Relaxed structures: Fm-3m MgO(100) on P3121 BaZnO2(01-12)

8 cells of MgO(100) on 1 of BaZnO2(01-12), with [011] along [2-1-10]; the film is strained by +2.8% and −0.9% in the plane and −0.3% along its normal. The learned potential PET-MAD placed the film on the substrate, for up to three pairs of terminations. DFT then relaxed up to 6 Å on each side of the interface, with the rest of the substrate held and the rest of the film rigid, and the same atoms of each slab alone.

The interface (21 Ba, 72 Mg, 114 O and 21 Zn atoms), relaxed in r2SCAN+rVV10:
228
Lattice="5.8628 0 0 0 12.1664 0 0 0 50.4" pbc="T T F"
O 5.494 4.646 6.599
O 2.184 8.601 6.92
Ba 0.951 2.705 7.387
Ba 0.938 6.504 7.497
O 4.271 2.102 7.688
Zn 3.776 8.876 7.679
Ba 0.9 10.531 7.728
Zn 4.161 4.153 7.765
Zn 3.622 0.426 7.912
O 4.136 10.837 7.882
O 2.493 4.559 8.585
O 5.131 8.227 8.766
O 1.939 0.644 8.969
O 5.36 4.191 9.605
Zn 1.229 4.691 10.162
O 1.283 10.137 10.3
Ba 3.809 2.365 10.405
Ba 3.975 6.27 10.393
Zn 0.51 8.388 10.369
O 1.332 6.688 10.505
Ba 3.903 10.457 10.526
Zn 1.193 12.135 10.599
O 5.353 0.359 11.368
O 2.119 3.97 11.704
O 5.044 8.648 11.902
O 2.423 0.03 12.236
Zn 4.147 0.458 12.958
O 4.259 5.894 13.052
Ba 1.014 2.089 13.22
Zn 3.432 4.169 13.186
Ba 1.014 6.25 13.151
Ba 0.904 10.252 13.186
O 4.259 2.444 13.319
Zn 4.147 7.881 13.413
O 2.423 8.308 14.135
O 5.044 11.857 14.469
O 2.112 4.41 14.698
O 5.354 7.959 15.033
O 1.328 1.656 15.848
Zn 1.215 8.387 15.755
Ba 3.945 2.012 15.947
Ba 3.836 6.015 15.982
Ba 3.945 10.017 16.017
Zn 0.501 12.098 15.982
O 1.328 10.373 16.116
Zn 1.215 3.643 16.209
O 5.354 4.071 16.931
O 2.112 7.619 17.266
O 5.044 0.172 17.495
O 2.423 3.721 17.829
Zn 4.147 4.149 18.552
O 4.259 9.585 18.645
Ba 1.014 9.941 18.744
Ba 0.904 1.777 18.779
Ba 1.014 5.78 18.814
Zn 3.432 7.86 18.779
O 4.259 6.135 18.912
Zn 4.147 11.572 19.006
O 2.423 11.999 19.728
O 5.044 3.382 20.062
O 2.084 8.1 20.19
O 5.368 11.674 20.658
Zn 1.232 12.117 21.366
Zn 0.492 3.654 21.547
O 1.232 5.416 21.475
Ba 3.695 9.74 21.526
Ba 3.945 1.553 21.566
O 1.363 1.939 21.607
Zn 1.085 7.432 21.648
Ba 3.928 5.812 21.75
O 5.304 8.041 22.356
O 2.1 11.486 23.032
O 5.093 3.614 23.153
O 2.332 7.746 23.155
Ba 0.865 1.563 24.216
Zn 3.891 7.999 24.242
Ba 0.836 9.498 24.183
Ba 0.92 5.639 24.257
Zn 3.799 3.085 24.419
O 4.205 1.126 24.516
Zn 3.491 11.562 24.542
O 4.236 9.85 24.691
O 2.112 3.571 24.889
O 4.576 6.44 24.882
Mg 1.886 3.764 26.948
Mg 4.702 6.74 26.852
O 0.39 8.379 26.928
Mg 4.675 9.835 26.87
O 0.358 11.4 26.917
O 3.218 11.425 26.915
Mg 4.707 0.793 26.963
O 0.35 2.232 27.005
O 0.394 5.285 27.049
O 3.226 8.349 27.069
Mg 1.824 0.76 27.201
O 3.305 2.256 27.152
Mg 4.753 3.817 27.19
O 3.271 5.283 27.183
Mg 1.853 6.815 27.204
Mg 1.814 9.868 27.189
O 4.745 0.72 29.144
Mg 0.309 8.34 29.133
O 4.735 9.88 29.106
Mg 0.31 11.384 29.147
O 1.805 0.716 29.185
Mg 0.352 2.269 29.168
Mg 3.285 2.276 29.188
O 1.807 3.764 29.192
O 4.769 3.775 29.206
Mg 0.36 5.304 29.161
Mg 3.284 5.3 29.188
O 1.801 6.848 29.2
O 4.758 6.833 29.161
Mg 3.309 8.333 29.153
O 1.802 9.89 29.169
Mg 3.298 11.389 29.18
Mg 1.808 0.734 31.265
Mg 4.747 0.74 31.26
O 0.346 2.249 31.264
O 3.282 2.252 31.263
Mg 1.811 3.782 31.258
Mg 4.753 3.785 31.27
O 0.35 5.307 31.267
O 3.281 5.306 31.264
Mg 1.809 6.832 31.261
Mg 4.749 6.825 31.252
O 0.341 8.358 31.252
O 3.281 8.355 31.251
Mg 1.806 9.864 31.255
Mg 4.744 9.863 31.259
O 0.339 11.381 31.254
O 3.28 11.382 31.255
O 1.812 0.74 33.348
O 4.744 0.74 33.348
Mg 0.347 2.261 33.348
Mg 3.278 2.261 33.348
O 1.812 3.782 33.348
O 4.744 3.782 33.348
Mg 0.347 5.303 33.348
Mg 3.278 5.303 33.348
O 1.812 6.824 33.348
O 4.744 6.824 33.348
Mg 0.347 8.344 33.348
Mg 3.278 8.344 33.348
O 1.812 9.865 33.348
O 4.744 9.865 33.348
Mg 0.347 11.386 33.348
Mg 3.278 11.386 33.348
Mg 1.812 0.74 35.434
Mg 4.744 0.74 35.434
O 0.347 2.261 35.434
O 3.278 2.261 35.434
Mg 1.812 3.782 35.434
Mg 4.744 3.782 35.434
O 0.347 5.303 35.434
O 3.278 5.303 35.434
Mg 1.812 6.824 35.434
Mg 4.744 6.824 35.434
O 0.347 8.344 35.434
O 3.278 8.344 35.434
Mg 1.812 9.865 35.434
Mg 4.744 9.865 35.434
O 0.347 11.386 35.434
O 3.278 11.386 35.434
O 1.812 0.74 37.52
O 4.744 0.74 37.52
Mg 0.347 2.261 37.52
Mg 3.278 2.261 37.52
O 1.812 3.782 37.52
O 4.744 3.782 37.52
Mg 0.347 5.303 37.52
Mg 3.278 5.303 37.52
O 1.812 6.824 37.52
O 4.744 6.824 37.52
Mg 0.347 8.344 37.52
Mg 3.278 8.344 37.52
O 1.812 9.865 37.52
O 4.744 9.865 37.52
Mg 0.347 11.386 37.52
Mg 3.278 11.386 37.52
Mg 1.81 0.74 39.608
Mg 4.742 0.74 39.608
O 0.345 2.261 39.592
O 3.276 2.261 39.592
Mg 1.81 3.782 39.608
Mg 4.742 3.782 39.608
O 0.345 5.302 39.592
O 3.276 5.302 39.592
Mg 1.81 6.823 39.608
Mg 4.742 6.823 39.608
O 0.345 8.344 39.592
O 3.276 8.344 39.592
Mg 1.81 9.865 39.608
Mg 4.742 9.865 39.608
O 0.345 11.385 39.592
O 3.276 11.385 39.592
O 1.809 0.74 41.675
O 4.741 0.74 41.675
Mg 0.344 2.261 41.693
Mg 3.276 2.261 41.693
O 1.809 3.781 41.675
O 4.741 3.781 41.675
Mg 0.344 5.303 41.693
Mg 3.276 5.303 41.693
O 1.809 6.823 41.675
O 4.741 6.823 41.675
Mg 0.344 8.344 41.693
Mg 3.276 8.344 41.693
O 1.809 9.864 41.675
O 4.741 9.864 41.675
Mg 0.344 11.386 41.693
Mg 3.276 11.386 41.693
Mg 1.81 0.74 43.77
Mg 4.741 0.74 43.77
O 0.344 2.261 43.789
O 3.276 2.261 43.789
Mg 1.81 3.781 43.77
Mg 4.741 3.781 43.77
O 0.344 5.302 43.789
O 3.276 5.302 43.789
Mg 1.81 6.823 43.77
Mg 4.741 6.823 43.77
O 0.344 8.344 43.789
O 3.276 8.344 43.789
Mg 1.81 9.865 43.77
Mg 4.741 9.865 43.77
O 0.344 11.386 43.789
O 3.276 11.386 43.789

The strained slab of Fm-3m MgO(100) alone (72 Mg and 72 O atoms), relaxed in r2SCAN+rVV10:
144
Lattice="5.8628 0 0 0 12.1664 0 0 0 30.24" pbc="T T F"
O 0.344 2.258 6.744
O 3.275 2.258 6.744
O 0.344 5.3 6.744
O 3.275 5.3 6.744
O 0.344 8.341 6.744
O 3.275 8.341 6.744
O 0.344 11.383 6.744
O 3.275 11.383 6.744
Mg 1.81 0.737 6.785
Mg 4.741 0.737 6.785
Mg 1.81 3.779 6.785
Mg 4.741 3.779 6.785
Mg 1.81 6.82 6.785
Mg 4.741 6.82 6.785
Mg 1.81 9.862 6.785
Mg 4.741 9.862 6.785
O 1.81 0.737 8.86
O 4.741 0.737 8.86
Mg 0.344 2.258 8.852
Mg 3.275 2.258 8.852
O 1.81 3.779 8.86
O 4.741 3.779 8.86
Mg 0.344 5.3 8.852
Mg 3.275 5.3 8.852
O 1.81 6.82 8.86
O 4.741 6.82 8.86
Mg 0.344 8.341 8.852
Mg 3.275 8.341 8.852
O 1.81 9.862 8.86
O 4.741 9.862 8.86
Mg 0.344 11.383 8.852
Mg 3.275 11.383 8.852
Mg 1.81 0.737 10.946
Mg 4.741 0.737 10.946
O 0.344 2.258 10.945
O 3.276 2.258 10.945
Mg 1.81 3.779 10.946
Mg 4.741 3.779 10.946
O 0.344 5.3 10.945
O 3.276 5.3 10.945
Mg 1.81 6.82 10.946
Mg 4.741 6.82 10.946
O 0.344 8.341 10.945
O 3.276 8.341 10.945
Mg 1.81 9.862 10.946
Mg 4.741 9.862 10.946
O 0.344 11.383 10.945
O 3.276 11.383 10.945
O 1.81 0.737 13.034
O 4.742 0.737 13.034
Mg 0.344 2.258 13.034
Mg 3.276 2.258 13.034
O 1.81 3.779 13.034
O 4.742 3.779 13.034
Mg 0.344 5.3 13.034
Mg 3.276 5.3 13.034
O 1.81 6.82 13.034
O 4.742 6.82 13.034
Mg 0.344 8.341 13.034
Mg 3.276 8.341 13.034
O 1.81 9.862 13.034
O 4.742 9.862 13.034
Mg 0.344 11.383 13.034
Mg 3.276 11.383 13.034
Mg 1.81 0.737 15.12
Mg 4.742 0.737 15.12
O 0.344 2.258 15.12
O 3.276 2.258 15.12
Mg 1.81 3.779 15.12
Mg 4.742 3.779 15.12
O 0.344 5.3 15.12
O 3.276 5.3 15.12
Mg 1.81 6.82 15.12
Mg 4.742 6.82 15.12
O 0.344 8.341 15.12
O 3.276 8.341 15.12
Mg 1.81 9.862 15.12
Mg 4.742 9.862 15.12
O 0.344 11.383 15.12
O 3.276 11.383 15.12
O 1.81 0.737 17.206
O 4.742 0.737 17.206
Mg 0.344 2.258 17.206
Mg 3.276 2.258 17.206
O 1.81 3.779 17.206
O 4.742 3.779 17.206
Mg 0.344 5.3 17.206
Mg 3.276 5.3 17.206
O 1.81 6.82 17.206
O 4.742 6.82 17.206
Mg 0.344 8.341 17.206
Mg 3.276 8.341 17.206
O 1.81 9.862 17.206
O 4.742 9.862 17.206
Mg 0.344 11.383 17.206
Mg 3.276 11.383 17.206
Mg 1.808 0.737 19.294
Mg 4.739 0.737 19.294
O 0.342 2.257 19.278
O 3.274 2.257 19.278
Mg 1.808 3.778 19.294
Mg 4.739 3.778 19.294
O 0.342 5.299 19.278
O 3.274 5.299 19.278
Mg 1.808 6.82 19.294
Mg 4.739 6.82 19.294
O 0.342 8.341 19.278
O 3.274 8.341 19.278
Mg 1.808 9.862 19.294
Mg 4.739 9.862 19.294
O 0.342 11.382 19.278
O 3.274 11.382 19.278
O 1.807 0.737 21.361
O 4.738 0.737 21.361
Mg 0.342 2.258 21.379
Mg 3.273 2.258 21.379
O 1.807 3.778 21.361
O 4.738 3.778 21.361
Mg 0.342 5.299 21.379
Mg 3.273 5.299 21.379
O 1.807 6.82 21.361
O 4.738 6.82 21.361
Mg 0.342 8.341 21.379
Mg 3.273 8.341 21.379
O 1.807 9.861 21.361
O 4.738 9.861 21.361
Mg 0.342 11.383 21.379
Mg 3.273 11.383 21.379
Mg 1.807 0.737 23.456
Mg 4.739 0.737 23.456
O 0.342 2.257 23.475
O 3.273 2.257 23.475
Mg 1.807 3.778 23.456
Mg 4.739 3.778 23.456
O 0.342 5.299 23.475
O 3.273 5.299 23.475
Mg 1.807 6.82 23.456
Mg 4.739 6.82 23.456
O 0.342 8.341 23.475
O 3.273 8.341 23.475
Mg 1.808 9.861 23.456
Mg 4.739 9.861 23.456
O 0.342 11.382 23.475
O 3.273 11.382 23.475
